Relaxed point defects in In5SnSb3Te (P1)

Each is one defect in a periodic cell, named by the atoms that it adds and removes. Nearby atoms may have rearranged, and its site needn't be the most stable one. Unless it was free, the lattice is the bulk crystal's, which may come from another functional.

One Te vacancy (In25Sb15Sn5Te4, charge -2), relaxed in r2SCAN+rVV10:
49
Lattice="-6.5504 -7.3141 7.314 -9.8226 7.3315 -0.0043 -6.5497 -7.3588 -7.3199" pbc="T T T"
In -10.063 -4.387 -5.805
Sn -14.735 0.713 -5.215
In -10.018 -8.659 -4.679
In -13.058 -1.414 -4.483
Sb -14.728 -3.613 -3.794
Sb -8.267 -3.617 -3.715
In -13.2 -5.938 -3.171
In -6.634 -5.869 -3.129
In -9.293 1.225 -2.491
Sb -8.397 -7.978 -2.366
Sb -14.838 -8.058 -2.195
Sb -11.475 -0.665 -2.239
Sb -5.098 -0.737 -2.141
In -16.402 -2.738 -1.671
In -3.198 -2.801 -1.628
In -13.08 -10.187 -1.518
In -9.889 -2.882 -1.473
Te -11.612 -5.13 -0.802
Te -4.956 -5.068 -0.819
Te -18.012 -5.03 -0.817
In -7.253 0.322 -0.355
In -9.837 -7.344 0.013
In -16.394 -7.331 0.087
In -13.015 0.023 0.054
Sb -18.132 -9.51 0.546
Sb -14.835 -2.086 0.628
Sb -11.422 5.212 0.604
Sb -11.421 -9.592 0.716
Sb -8.307 -2.181 0.759
In -9.422 3.129 0.961
In -6.677 -4.387 1.489
In -19.595 -4.435 1.631
In -13.277 -4.308 1.556
Sn -5.24 0.768 1.78
Sn -11.18 0.981 1.974
Sn -14.779 -6.551 2.222
Sn -8.282 -6.563 2.196
In -13.125 -8.73 2.835
In -16.496 -1.427 2.906
In -10.043 -1.445 2.948
Sb -4.912 -3.584 3.579
Sb -17.726 -3.862 3.777
Sb -11.809 -3.555 3.9
In -12.995 1.543 4.093
In -10.118 -5.838 4.21
Sb -14.701 -0.619 4.974
In -13.807 -3.099 6.229
Te -8.313 -5.016 6.492
In -6.514 -7.207 7.189

One Te vacancy (In25Sb15Sn5Te4, charge -1, atomic moments summing to 0.5 μB), relaxed in r2SCAN+rVV10:
49
Lattice="-6.5504 -7.3141 7.314 -9.8226 7.3315 -0.0043 -6.5497 -7.3588 -7.3199" pbc="T T T"
In -10.031 -4.411 -5.809
Sn -14.747 0.735 -5.213
In -10.001 -8.688 -4.647
In -13.063 -1.394 -4.463
Sb -14.732 -3.601 -3.807
Sb -8.278 -3.623 -3.705
In -13.211 -5.927 -3.17
In -6.631 -5.869 -3.115
In -9.307 1.252 -2.52
Sb -8.394 -7.975 -2.352
Sb -14.837 -8.057 -2.199
Sb -5.09 -0.726 -2.185
Sb -11.486 -0.626 -2.216
In -16.409 -2.743 -1.67
In -3.213 -2.808 -1.599
In -13.079 -10.185 -1.524
In -9.922 -2.872 -1.49
Te -11.626 -5.124 -0.805
Te -4.972 -5.057 -0.807
Te -18.017 -5.04 -0.816
In -7.167 0.287 -0.322
In -9.85 -7.339 0.016
In -16.414 -7.338 0.066
In -13.039 0.035 0.072
Sb -18.129 -9.525 0.592
Sb -14.84 -2.092 0.625
Sb -11.409 5.204 0.609
Sb -11.418 -9.608 0.708
Sb -8.34 -2.172 0.746
In -9.422 3.098 0.952
In -6.689 -4.362 1.488
In -13.287 -4.31 1.548
In -19.575 -4.441 1.63
Sn -5.208 0.761 1.811
Sn -11.191 0.98 1.983
Sn -14.769 -6.575 2.199
Sn -8.288 -6.552 2.186
In -13.128 -8.764 2.818
In -16.504 -1.416 2.889
In -10.044 -1.431 2.952
Sb -4.918 -3.597 3.582
Sb -17.74 -3.841 3.779
Sb -11.794 -3.555 3.875
In -12.999 1.534 4.099
In -10.101 -5.82 4.208
Sb -14.719 -0.631 4.976
In -13.73 -3.079 6.189
Te -8.308 -5.02 6.486
In -6.517 -7.211 7.195

One Te vacancy (In25Sb15Sn5Te4, charge -3, atomic moments summing to 0.5 μB), relaxed in r2SCAN+rVV10:
49
Lattice="-6.5504 -7.3141 7.314 -9.8226 7.3315 -0.0043 -6.5497 -7.3588 -7.3199" pbc="T T T"
In -10.093 -4.361 -5.82
Sn -14.738 0.715 -5.198
In -9.975 -8.695 -4.672
In -13.047 -1.417 -4.467
Sb -14.733 -3.597 -3.733
Sb -8.27 -3.609 -3.735
In -13.185 -5.923 -3.173
In -6.637 -5.859 -3.117
In -9.182 1.449 -2.496
Sb -8.374 -7.991 -2.348
Sb -11.393 -0.554 -2.279
Sb -14.856 -8.054 -2.234
Sb -5.145 -0.701 -2.091
In -3.214 -2.758 -1.601
In -16.377 -2.732 -1.591
In -13.105 -10.18 -1.539
In -9.878 -2.823 -1.502
Te -11.573 -5.103 -0.821
Te -4.949 -5.064 -0.811
Te -18.026 -5.034 -0.807
In -7.327 0.422 -0.239
In -9.838 -7.34 0.007
In -12.969 0.025 0.03
In -16.449 -7.407 0.058
Sb -18.25 -9.566 0.477
Sb -11.374 5.101 0.642
Sb -11.457 -9.57 0.703
Sb -8.267 -2.179 0.725
Sb -14.785 -2.075 0.681
In -9.287 2.98 0.987
In -13.255 -4.354 1.541
In -6.682 -4.396 1.494
In -19.629 -4.409 1.617
Sn -5.203 0.741 1.795
Sn -11.203 0.99 2.006
Sn -14.835 -6.562 2.189
Sn -8.284 -6.572 2.195
In -13.138 -8.698 2.85
In -10.03 -1.451 2.878
In -16.476 -1.4 2.928
Sb -4.914 -3.597 3.583
Sb -17.78 -3.802 3.753
Sb -11.752 -3.561 3.844
In -13.031 1.504 4.116
In -10.113 -5.862 4.216
Sb -14.72 -0.636 5.031
In -13.919 -3.272 6.029
Te -8.315 -5.03 6.499
In -6.547 -7.257 7.243

One Sb vacancy (In25Sb14Sn5Te5, charge +3), relaxed in r2SCAN+rVV10:
49
Lattice="-6.5504 -7.3141 7.314 -9.8226 7.3315 -0.0043 -6.5497 -7.3588 -7.3199" pbc="T T T"
In -6.582 -7.348 -7.291
In -9.916 -4.353 -5.833
Sn -11.461 -6.538 -5.175
Sn -14.758 0.793 -5.233
In -13.224 -1.391 -4.553
In -9.887 -8.727 -4.515
Sb -14.69 -3.682 -3.772
Sb -8.224 -3.613 -3.71
In -13.167 -5.979 -3.065
In -6.605 -5.849 -3.144
In -9.942 1.403 -3.009
Sb -14.86 -8.068 -2.28
Sb -8.341 -7.905 -2.256
Sb -11.62 -0.781 -2.293
Sb -5.01 -0.644 -2.267
In -16.742 -2.926 -2.073
In -13.142 -10.169 -1.554
In -3.313 -2.76 -1.572
In -9.825 -2.826 -1.54
Te -18.121 -5.069 -0.804
Te -11.541 -5.071 -0.797
Te -4.993 -5.01 -0.838
Te -8.251 2.214 -0.803
In -16.441 -7.359 -0.083
In -12.768 0.457 -0.084
In -9.899 -7.365 0.036
In -6.501 0.022 0.031
Sb -18.083 -9.517 0.65
Sb -8.187 -2.155 0.62
Sb -11.518 5.163 0.645
Sb -11.585 -9.49 0.677
In -9.944 2.972 1.447
In -19.789 -4.299 1.486
In -6.595 -4.298 1.5
In -12.965 -4.798 1.693
Sn -8.201 -6.474 2.027
Sn -14.944 -6.649 2.129
Sn -11.442 0.777 2.299
In -9.825 -1.427 2.767
In -13.19 -8.713 2.868
In -16.726 -1.249 3.204
Sb -18.057 -3.661 3.615
Sb -4.927 -3.553 3.624
Sb -11.401 -3.595 3.654
In -9.825 -5.893 4.239
In -13.271 1.489 4.252
Sb -14.787 -0.714 5.116
In -13.113 -2.883 5.778
Te -8.244 -5.057 6.52

One Sb vacancy (In25Sb14Sn5Te5, charge -3), relaxed in r2SCAN+rVV10:
49
Lattice="-6.5504 -7.3141 7.314 -9.8226 7.3315 -0.0043 -6.5497 -7.3588 -7.3199" pbc="T T T"
In -9.941 -4.368 -5.841
Sn -11.486 -6.605 -5.222
Sn -14.502 1.078 -5.169
In -9.838 -8.776 -4.55
In -13.232 -1.359 -4.502
Sb -14.782 -3.627 -3.73
Sb -8.192 -3.616 -3.711
In -13.187 -5.895 -3.115
In -6.532 -5.875 -3.078
In -10.636 1.876 -3.121
Sb -8.285 -7.997 -2.268
Sb -14.814 -8.059 -2.228
Sb -4.788 -0.909 -2.222
Sb -11.631 -0.731 -2.243
In -12.269 4.372 -2.031
In -9.875 -2.831 -1.562
In -13.014 -10.145 -1.481
In -16.439 -2.873 -1.547
Te -18.131 -5.168 -0.888
Te -4.813 -4.942 -0.874
Te -8.328 2.199 -0.916
Te -11.623 -5.058 -0.771
In -6.509 -0.029 -0.085
In -9.901 -7.326 0.022
In -22.679 -7.218 0.047
In -13.264 -0.076 0
In -16.34 -7.306 0.072
Sb -18.104 -9.494 0.63
Sb -11.366 5.283 0.602
Sb -8.218 -2.196 0.652
Sb -11.44 -9.575 0.813
Sb -15.055 -2.16 0.825
In -6.565 -4.389 1.419
In -9.936 2.983 1.439
In -13.395 -4.369 1.535
In -19.037 -4.097 1.838
Sn -11.503 0.737 2.031
Sn -8.211 -6.538 2.099
Sn -15.028 -6.475 2.422
In -9.902 -1.418 2.847
In -13.181 -8.602 2.93
In -17.19 -1.791 2.877
Sb -11.549 -3.614 3.605
Sb -4.895 -3.628 3.605
In -13.24 1.312 4.139
In -9.961 -5.899 4.194
Sb -15.059 -0.784 4.883
In -13.238 -2.792 5.752
Te -8.229 -5.036 6.489

One Sb vacancy (In25Sb14Sn5Te5, charge -1), relaxed in r2SCAN+rVV10:
49
Lattice="-6.5504 -7.3141 7.314 -9.8226 7.3315 -0.0043 -6.5497 -7.3588 -7.3199" pbc="T T T"
In -10.096 -4.262 -6.008
Sn -11.459 -6.572 -5.232
Sn -14.691 0.763 -5.242
In -9.679 -8.648 -4.619
In -13.177 -1.472 -4.549
Sb -8.325 -3.572 -3.826
Sb -14.735 -3.687 -3.692
In -6.673 -5.817 -3.22
In -13.125 -5.952 -3.067
In -9.937 1.352 -3.005
Sb -14.898 -7.998 -2.258
Sb -8.203 -7.999 -2.252
Sb -5.008 -0.701 -2.257
Sb -11.649 -0.763 -2.225
In -13.058 -10.053 -1.693
In -9.866 -2.861 -1.549
In -16.346 -2.825 -1.531
In -3.225 -2.78 -1.483
Te -18.113 -5.06 -0.89
Te -5.022 -5.02 -0.865
Te -11.403 -5.209 -0.748
Te -8.383 2.194 -0.691
In -16.503 -7.342 0.031
In -6.595 -0.032 0.014
In -13.178 0.02 0.058
In -9.598 -7.44 0.179
Sb -18.365 -9.468 0.335
Sb -11.178 5.403 0.489
Sb -11.471 -9.515 0.633
Sb -8.317 -2.182 0.711
Sb -14.79 -2.204 0.753
In -13.156 -4.415 1.476
In -19.647 -4.34 1.486
In -6.653 -4.347 1.542
In -10.136 2.972 1.619
Sn -14.815 -6.57 2.136
Sn -7.914 -6.714 2.381
Sn -11.838 0.805 2.398
In -13.161 -8.722 2.799
In -10.052 -1.351 2.847
In -16.013 -1.57 3.315
Sb -4.787 -3.526 3.515
Sb -17.977 -3.626 3.673
Sb -11.552 -3.631 3.677
In -9.854 -5.855 4.256
In -13.803 1.223 4.586
In -13.772 -2.597 5.32
Te -8.141 -4.975 6.49
In -15.77 0.288 6.806

One Sb vacancy (In25Sb14Sn5Te5, charge -2, atomic moments summing to 0.5 μB), relaxed in r2SCAN+rVV10:
49
Lattice="-6.5504 -7.3141 7.314 -9.8226 7.3315 -0.0043 -6.5497 -7.3588 -7.3199" pbc="T T T"
In -10 -4.312 -5.966
Sn -11.453 -6.585 -5.235
Sn -14.67 0.771 -5.226
In -9.715 -8.692 -4.614
In -13.143 -1.473 -4.56
Sb -8.263 -3.607 -3.781
Sb -14.751 -3.685 -3.738
In -6.632 -5.867 -3.169
In -13.148 -5.946 -3.095
In -9.943 1.426 -3.04
Sb -14.887 -8.015 -2.253
Sb -8.228 -8.03 -2.256
Sb -4.995 -0.684 -2.254
Sb -11.627 -0.721 -2.247
In -13.078 -10.105 -1.668
In -16.38 -2.887 -1.56
In -9.863 -2.831 -1.563
In -3.204 -2.779 -1.523
Te -18.165 -5.112 -0.926
Te -11.461 -5.15 -0.769
Te -4.985 -5.018 -0.839
Te -8.377 2.181 -0.702
In -16.487 -7.329 0.033
In -6.6 -0.033 0.014
In -9.673 -7.39 0.133
In -13.155 -0.02 0.057
Sb -18.256 -9.525 0.392
Sb -11.203 5.386 0.498
Sb -11.478 -9.522 0.633
Sb -14.84 -2.199 0.709
Sb -8.332 -2.169 0.716
In -13.177 -4.36 1.511
In -19.613 -4.33 1.502
In -6.685 -4.341 1.533
In -10.143 2.948 1.574
Sn -14.799 -6.555 2.134
Sn -8.004 -6.684 2.321
Sn -11.825 0.791 2.395
In -13.157 -8.718 2.808
In -10.065 -1.372 2.874
In -15.895 -1.353 3.302
Sb -4.818 -3.568 3.523
Sb -17.892 -3.491 3.626
Sb -11.634 -3.576 3.765
In -9.883 -5.795 4.247
In -13.926 1.093 4.458
In -13.843 -2.469 5.531
Te -8.105 -5.057 6.497
In -15.65 0.106 6.822

One Sb vacancy (In25Sb14Sn5Te5, charge -4, atomic moments summing to 0.5 μB), relaxed in r2SCAN+rVV10:
49
Lattice="-6.5504 -7.3141 7.314 -9.8226 7.3315 -0.0043 -6.5497 -7.3588 -7.3199" pbc="T T T"
In -9.932 -4.369 -5.831
Sn -11.483 -6.607 -5.213
Sn -14.558 1.047 -5.212
In -9.835 -8.786 -4.556
In -13.222 -1.332 -4.482
Sb -14.781 -3.61 -3.734
Sb -8.18 -3.625 -3.705
In -10.524 2.041 -3.175
In -13.185 -5.888 -3.112
In -6.547 -5.918 -3.087
Sb -8.295 -8.029 -2.257
Sb -11.545 -0.624 -2.297
Sb -14.836 -8.047 -2.243
Sb -4.845 -0.866 -2.204
In -12.471 4.279 -2.161
In -9.881 -2.792 -1.583
In -13.038 -10.14 -1.502
In -16.419 -2.875 -1.527
Te -8.31 2.243 -0.89
Te -18.127 -5.129 -0.824
Te -11.577 -5.066 -0.781
Te -4.888 -4.995 -0.841
In -6.533 0.004 -0.071
In -13.207 -0.068 -0.045
In -22.767 -7.287 0.056
In -16.334 -7.287 0.077
In -9.87 -7.347 0.063
Sb -11.488 5.227 0.506
Sb -8.221 -2.198 0.649
Sb -18.086 -9.483 0.652
Sb -11.453 -9.591 0.783
Sb -14.982 -2.144 0.799
In -9.952 3.027 1.426
In -13.376 -4.385 1.504
In -6.632 -4.444 1.452
In -19.134 -4.072 1.968
Sn -11.509 0.774 2.031
Sn -8.154 -6.674 2.169
Sn -14.986 -6.492 2.412
In -9.916 -1.396 2.816
In -13.163 -8.62 2.904
In -17.028 -1.939 2.978
Sb -11.547 -3.605 3.588
Sb -4.911 -3.632 3.596
In -9.97 -5.908 4.167
In -13.188 1.358 4.189
Sb -14.998 -0.732 4.917
In -13.203 -2.764 5.762
Te -8.247 -5.041 6.478

One Sn vacancy (In25Sb15Sn4Te5, charge +4), relaxed in r2SCAN+rVV10:
49
Lattice="-6.5504 -7.3141 7.314 -9.8226 7.3315 -0.0043 -6.5497 -7.3588 -7.3199" pbc="T T T"
In -9.982 -4.4 -5.855
Sn -11.574 -6.526 -5.175
In -9.969 -8.655 -4.512
In -12.808 -1.924 -4.288
Sb -8.241 -3.531 -3.795
Sb -14.843 -3.713 -3.708
In -9.822 1.351 -3.152
In -13.205 -5.939 -3.025
In -7.101 -5.715 -2.541
Sb -14.894 -8.05 -2.274
Sb -8.346 -8.16 -2.246
Sb -11.587 -0.619 -2.17
Sb -5 -0.627 -2.21
In -13.133 -10.142 -1.659
In -9.86 -2.79 -1.564
In -3.358 -2.784 -1.57
In -16.322 -2.825 -1.501
Te -18.053 -5.096 -0.841
Te -4.962 -5.086 -0.797
Te -11.524 -5.048 -0.819
Te -8.266 2.234 -0.844
In -16.336 -7.321 0.028
In -9.851 -7.273 0.028
In -6.588 0.004 0.031
In -13.165 -0.026 0.111
Sb -18.063 -9.476 0.581
Sb -11.605 -9.442 0.607
Sb -8.254 -2.168 0.64
Sb -14.78 -2.217 0.73
Sb -11.576 5.1 0.71
In -19.334 -3.77 1.32
In -9.916 2.932 1.406
In -13.135 -4.365 1.505
In -6.69 -4.347 1.493
Sn -14.677 -6.572 2.084
Sn -8.197 -6.566 2.131
Sn -11.472 0.783 2.133
In -9.894 -1.39 2.797
In -13.086 -8.686 2.897
In -16.452 -1.399 2.856
Sb -4.939 -3.554 3.546
Sb -11.461 -3.578 3.61
Sb -17.971 -3.657 3.725
In -9.909 -5.845 4.183
In -13.164 1.574 4.166
Sb -14.717 -0.642 5
In -13.147 -2.876 5.738
Te -8.272 -5.004 6.502
In -6.942 -7.491 6.786

One Sn vacancy (In25Sb15Sn4Te5, charge -4), relaxed in r2SCAN+rVV10:
49
Lattice="-6.5504 -7.3141 7.314 -9.8226 7.3315 -0.0043 -6.5497 -7.3588 -7.3199" pbc="T T T"
In -15.965 0.277 -6.674
In -9.92 -4.302 -5.84
Sn -11.43 -6.577 -5.186
In -13.635 -0.797 -4.701
In -9.823 -8.788 -4.488
Sb -14.678 -3.459 -3.751
Sb -8.11 -3.771 -3.704
In -6.135 -6.091 -3.643
In -13.202 -5.82 -3.148
In -9.978 1.491 -3.066
Sb -11.686 -0.696 -2.413
Sb -14.836 -7.994 -2.265
Sb -8.174 -7.907 -2.335
Sb -5.008 -0.732 -2.274
In -9.869 -2.787 -1.689
In -16.448 -2.845 -1.615
In -13.113 -10.125 -1.508
In -3.2 -2.835 -1.502
Te -18.142 -5.069 -0.771
Te -11.52 -5.093 -0.82
Te -4.989 -5.049 -0.845
Te -8.254 2.282 -0.78
In -9.805 -7.447 -0.034
In -16.439 -7.326 -0.001
In -13.091 0.03 -0.045
In -6.531 0.01 0.015
Sb -8.267 -2.17 0.614
Sb -11.372 5.317 0.639
Sb -11.432 -9.683 0.711
Sb -14.84 -2.128 0.652
Sb -18.165 -9.438 0.775
In -6.644 -4.368 1.468
In -13.265 -4.349 1.457
In -9.96 3.042 1.569
In -20.24 -5.058 1.666
Sn -8.213 -6.587 2.113
Sn -11.513 0.789 2.129
Sn -14.799 -6.569 2.151
In -13.192 -8.784 2.776
In -9.902 -1.39 2.824
In -16.461 -1.442 2.945
Sb -18.188 -3.66 3.479
Sb -11.514 -3.616 3.592
Sb -4.934 -3.61 3.624
In -9.893 -5.875 4.237
In -13.216 1.383 4.273
Sb -14.944 -0.646 5.262
In -13.097 -2.724 5.783
Te -8.233 -5.046 6.507

One Sn vacancy (In25Sb15Sn4Te5, charge +2), relaxed in r2SCAN+rVV10:
49
Lattice="-6.5504 -7.3141 7.314 -9.8226 7.3315 -0.0043 -6.5497 -7.3588 -7.3199" pbc="T T T"
In -6.22 -6.96 -6.815
In -9.949 -4.353 -5.881
Sn -11.468 -6.574 -5.19
In -9.856 -8.748 -4.49
In -12.902 -1.923 -4.251
Sb -8.154 -3.61 -3.82
Sb -14.916 -3.751 -3.639
In -6.487 -5.901 -3.468
In -13.19 -5.959 -3.095
In -9.894 1.392 -3.098
Sb -8.161 -7.972 -2.354
Sb -14.939 -8.013 -2.276
Sb -5.007 -0.653 -2.278
Sb -11.539 -0.716 -2.139
In -13.202 -10.135 -1.679
In -9.77 -2.906 -1.562
In -3.215 -2.705 -1.517
In -16.472 -2.838 -1.441
Te -4.943 -5.059 -1.008
Te -18.231 -5.131 -0.796
Te -11.518 -5.105 -0.814
Te -8.304 2.263 -0.798
In -16.424 -7.281 0.039
In -9.718 -7.302 -0.028
In -13.238 0.021 0.049
In -6.55 0.035 0.007
Sb -11.553 -9.46 0.526
Sb -18.136 -9.472 0.603
Sb -8.21 -2.166 0.65
Sb -11.35 5.427 0.678
Sb -14.83 -2.201 0.761
In -20.008 -4.421 1.441
In -6.589 -4.365 1.394
In -10.047 3.057 1.437
In -13.155 -4.353 1.507
Sn -14.742 -6.535 2.116
Sn -8.163 -6.526 2.143
Sn -11.55 0.821 2.105
In -13.126 -8.692 2.779
In -9.927 -1.345 2.762
In -16.586 -1.471 2.904
Sb -4.918 -3.591 3.549
Sb -18.182 -3.757 3.589
Sb -11.479 -3.552 3.635
In -9.889 -5.835 4.225
In -13.295 1.39 4.201
Sb -15.002 -0.613 5.247
In -13.241 -2.768 5.713
Te -8.196 -5.051 6.544

One Sn vacancy (In25Sb15Sn4Te5, charge -2), relaxed in r2SCAN+rVV10:
49
Lattice="-6.5504 -7.3141 7.314 -9.8226 7.3315 -0.0043 -6.5497 -7.3588 -7.3199" pbc="T T T"
In -15.593 0.142 -6.871
In -9.926 -4.296 -5.824
Sn -11.465 -6.549 -5.197
In -9.81 -8.713 -4.504
In -13.806 -1.108 -4.537
Sb -8.027 -3.802 -3.748
Sb -14.848 -3.659 -3.655
In -5.903 -6.009 -3.37
In -13.203 -5.906 -3.105
In -10.018 1.418 -3.092
Sb -8.099 -7.873 -2.368
Sb -11.726 -0.774 -2.436
Sb -4.978 -0.679 -2.267
Sb -14.916 -8.009 -2.25
In -9.832 -2.857 -1.718
In -13.168 -10.118 -1.549
In -16.573 -2.902 -1.528
In -3.098 -2.702 -1.523
Te -11.521 -5.096 -0.821
Te -8.291 2.27 -0.83
Te -18.309 -5.121 -0.675
Te -4.836 -4.951 -0.738
In -9.702 -7.319 -0.063
In -16.503 -7.328 0.034
In -13.101 -0.036 -0.035
In -6.549 0.027 -0.005
Sb -11.492 -9.455 0.616
Sb -14.842 -2.206 0.638
Sb -8.27 -2.155 0.583
Sb -11.26 5.448 0.674
Sb -18.247 -9.436 0.813
In -13.23 -4.384 1.5
In -6.631 -4.317 1.483
In -10.001 3.038 1.488
In -20.535 -4.713 1.619
Sn -14.817 -6.573 2.147
Sn -8.169 -6.546 2.14
Sn -11.525 0.795 2.097
In -13.183 -8.741 2.807
In -16.546 -1.516 2.827
In -9.908 -1.367 2.787
Sb -18.268 -3.748 3.445
Sb -11.45 -3.616 3.595
Sb -4.91 -3.548 3.621
In -13.239 1.405 4.222
In -9.82 -5.852 4.287
Sb -14.909 -0.735 5.089
In -13.07 -2.776 5.76
Te -8.142 -5.083 6.597

One Sn vacancy (In25Sb15Sn4Te5, charge +1, atomic moments summing to 0.5 μB), relaxed in r2SCAN+rVV10:
49
Lattice="-6.5504 -7.3141 7.314 -9.8226 7.3315 -0.0043 -6.5497 -7.3588 -7.3199" pbc="T T T"
In -6.477 -7.152 -6.882
In -9.95 -4.344 -5.876
Sn -11.464 -6.58 -5.202
In -9.852 -8.736 -4.427
In -12.912 -1.906 -4.235
Sb -8.088 -3.649 -3.863
In -6.215 -5.865 -3.841
Sb -14.93 -3.732 -3.605
In -13.187 -5.946 -3.109
In -9.882 1.427 -3.094
Sb -8.029 -7.838 -2.444
Sb -14.933 -8.011 -2.259
Sb -5.022 -0.698 -2.313
Sb -11.503 -0.709 -2.135
In -13.19 -10.14 -1.631
In -9.718 -2.922 -1.614
In -3.29 -2.8 -1.516
In -16.549 -2.81 -1.425
Te -5 -5.11 -1.038
Te -11.495 -5.101 -0.833
Te -8.282 2.264 -0.783
Te -18.33 -5.057 -0.63
In -9.655 -7.314 -0.103
In -16.465 -7.212 0.018
In -6.529 0.018 -0.016
In -13.217 0.052 0.052
Sb -11.467 -9.497 0.526
Sb -18.132 -9.447 0.619
Sb -8.21 -2.165 0.641
Sb -14.829 -2.169 0.733
Sb -11.501 5.263 0.684
In -6.586 -4.366 1.394
In -13.177 -4.34 1.469
In -10.031 3.004 1.463
In -20.172 -4.459 1.835
Sn -14.756 -6.521 2.099
Sn -8.174 -6.528 2.125
Sn -11.559 0.798 2.164
In -13.127 -8.68 2.7
In -9.92 -1.374 2.78
In -16.502 -1.401 2.927
Sb -18.081 -3.659 3.644
Sb -11.502 -3.572 3.621
Sb -4.935 -3.581 3.57
In -9.925 -5.863 4.194
In -13.247 1.457 4.295
Sb -14.962 -0.584 5.265
In -13.226 -2.758 5.724
Te -8.255 -5.052 6.5

One Sn vacancy (In25Sb15Sn4Te5, charge -3, atomic moments summing to 0.5 μB), relaxed in r2SCAN+rVV10:
49
Lattice="-6.5504 -7.3141 7.314 -9.8226 7.3315 -0.0043 -6.5497 -7.3588 -7.3199" pbc="T T T"
In -15.764 0.221 -6.753
In -9.919 -4.302 -5.834
Sn -11.443 -6.565 -5.192
In -13.712 -0.97 -4.628
In -9.815 -8.752 -4.492
Sb -8.069 -3.787 -3.727
Sb -14.757 -3.567 -3.708
In -6.021 -6.061 -3.515
In -13.2 -5.867 -3.128
In -9.999 1.45 -3.081
Sb -11.709 -0.734 -2.424
Sb -14.875 -8.002 -2.26
Sb -8.139 -7.9 -2.345
Sb -4.994 -0.699 -2.268
In -9.849 -2.819 -1.705
In -16.51 -2.887 -1.58
In -13.137 -10.114 -1.523
In -3.163 -2.767 -1.501
Te -11.521 -5.09 -0.823
Te -4.928 -5 -0.794
Te -8.276 2.275 -0.807
Te -18.226 -5.104 -0.73
In -9.756 -7.377 -0.044
In -16.47 -7.333 0.014
In -13.106 0 -0.043
In -6.541 0.023 0.008
Sb -14.843 -2.171 0.639
Sb -8.268 -2.16 0.6
Sb -11.459 -9.562 0.67
Sb -11.313 5.385 0.661
Sb -18.203 -9.444 0.784
In -13.25 -4.37 1.476
In -6.637 -4.338 1.482
In -9.983 3.036 1.525
In -20.367 -4.867 1.642
Sn -14.811 -6.575 2.147
Sn -8.193 -6.56 2.129
Sn -11.527 0.793 2.11
In -13.188 -8.762 2.796
In -9.907 -1.374 2.802
In -16.501 -1.474 2.879
Sb -18.222 -3.7 3.478
Sb -11.48 -3.616 3.587
Sb -4.922 -3.577 3.627
In -13.239 1.388 4.245
In -9.85 -5.857 4.27
Sb -14.938 -0.693 5.182
In -13.088 -2.75 5.761
Te -8.179 -5.06 6.557

One In vacancy (In24Sb15Sn5Te5, charge -3), loosely relaxed in r2SCAN+rVV10:
49
Lattice="-6.5504 -7.3141 7.314 -9.8226 7.3315 -0.0043 -6.5497 -7.3588 -7.3199" pbc="T T T"
In -9.883 -4.371 -5.901
Sn -15.229 0.508 -5.886
Sn -11.414 -6.604 -5.181
In -9.773 -8.819 -4.584
In -13.357 -1.212 -4.572
Sb -8.17 -3.689 -3.719
Sb -14.746 -3.601 -3.721
In -6.441 -5.995 -3.316
In -13.171 -5.888 -3.128
In -9.924 1.483 -3.061
Sb -14.844 -8.016 -2.254
Sb -8.269 -7.994 -2.28
Sb -11.629 -0.676 -2.315
Sb -4.968 -0.713 -2.247
In -13.149 -10.18 -1.569
In -16.41 -2.826 -1.556
In -9.854 -2.796 -1.62
In -3.158 -2.771 -1.368
Te -18.111 -5.077 -0.801
Te -11.518 -5.084 -0.802
Te -4.966 -5.047 -0.837
Te -8.265 2.277 -0.757
In -9.788 -7.378 0.038
In -16.417 -7.333 0.025
In -13.111 0.014 0.021
In -6.524 0.021 0.014
Sb -8.253 -2.153 0.642
Sb -11.183 5.531 0.606
Sb -11.496 -9.56 0.655
Sb -18.101 -9.509 0.693
Sb -14.829 -2.146 0.711
In -6.662 -4.372 1.485
In -13.221 -4.349 1.496
In -10.055 3.11 1.519
In -19.926 -4.61 1.577
Sn -14.77 -6.566 2.154
Sn -8.205 -6.58 2.192
Sn -11.535 0.831 2.169
In -13.155 -8.75 2.83
In -9.918 -1.355 2.825
In -16.376 -1.38 3.03
Sb -18.107 -3.606 3.611
Sb -11.5 -3.586 3.628
Sb -4.904 -3.614 3.596
In -9.861 -5.816 4.321
In -13.314 1.307 4.288
Sb -15.05 -0.602 5.47
In -13.18 -2.691 5.744
Te -8.15 -5.108 6.547

One interstitial Te atom (In25Sb15Sn5Te6, charge -2), loosely relaxed in r2SCAN+rVV10:
51
Lattice="-6.5504 -7.3141 7.314 -9.8226 7.3315 -0.0043 -6.5497 -7.3588 -7.3199" pbc="T T T"
Sb -11.27 -2.691 -6.54
In -9.74 -4.79 -5.592
Sn -14.607 0.619 -5.434
Sn -11.481 -6.863 -5.086
In -13.01 -1.546 -4.636
In -9.789 -8.93 -4.332
Sb -14.705 -3.657 -3.782
Sb -8.069 -3.569 -3.693
In -6.383 -5.786 -3.29
In -13.173 -5.93 -3.079
In -9.923 1.459 -3
Sb -14.763 -8.143 -2.277
Sb -8.133 -7.754 -2.342
Sb -11.54 -0.769 -2.335
Sb -5.074 -0.683 -2.232
In -16.183 -2.556 -1.674
In -9.805 -2.866 -1.577
In -13.032 -10.228 -1.534
In -3.348 -2.791 -1.488
Te -18.808 -7.044 -0.912
Te -18.606 -3.61 -0.934
Te -11.533 -5.078 -0.817
Te -4.942 -5.099 -0.8
Te -8.177 2.288 -0.824
In -9.84 -7.442 -0.077
In -12.975 0.028 -0.044
In -6.585 0.026 0.047
In -16.274 -7.708 0.059
Sb -8.211 -2.205 0.647
Sb -14.734 -2.064 0.629
Sb -11.51 5.159 0.687
Sb -11.675 -9.422 0.8
In -9.897 2.953 1.431
In -6.624 -4.376 1.514
In -19.829 -4.323 1.463
In -13.203 -4.281 1.454
Sn -8.304 -6.527 2.053
Sn -14.923 -6.356 2.074
Sn -11.411 0.742 2.097
In -16.792 -1.58 2.534
In -13.338 -8.476 2.847
In -9.859 -1.448 2.821
Sb -11.469 -3.625 3.602
Sb -4.864 -3.797 3.651
Sb -18.213 -3.723 3.655
In -13.433 1.017 3.972
In -9.908 -5.913 4.248
Sb -15.197 -1.085 4.752
In -12.913 -2.465 5.759
Te -8.21 -5.13 6.528
In -16.32 -0.088 7.131
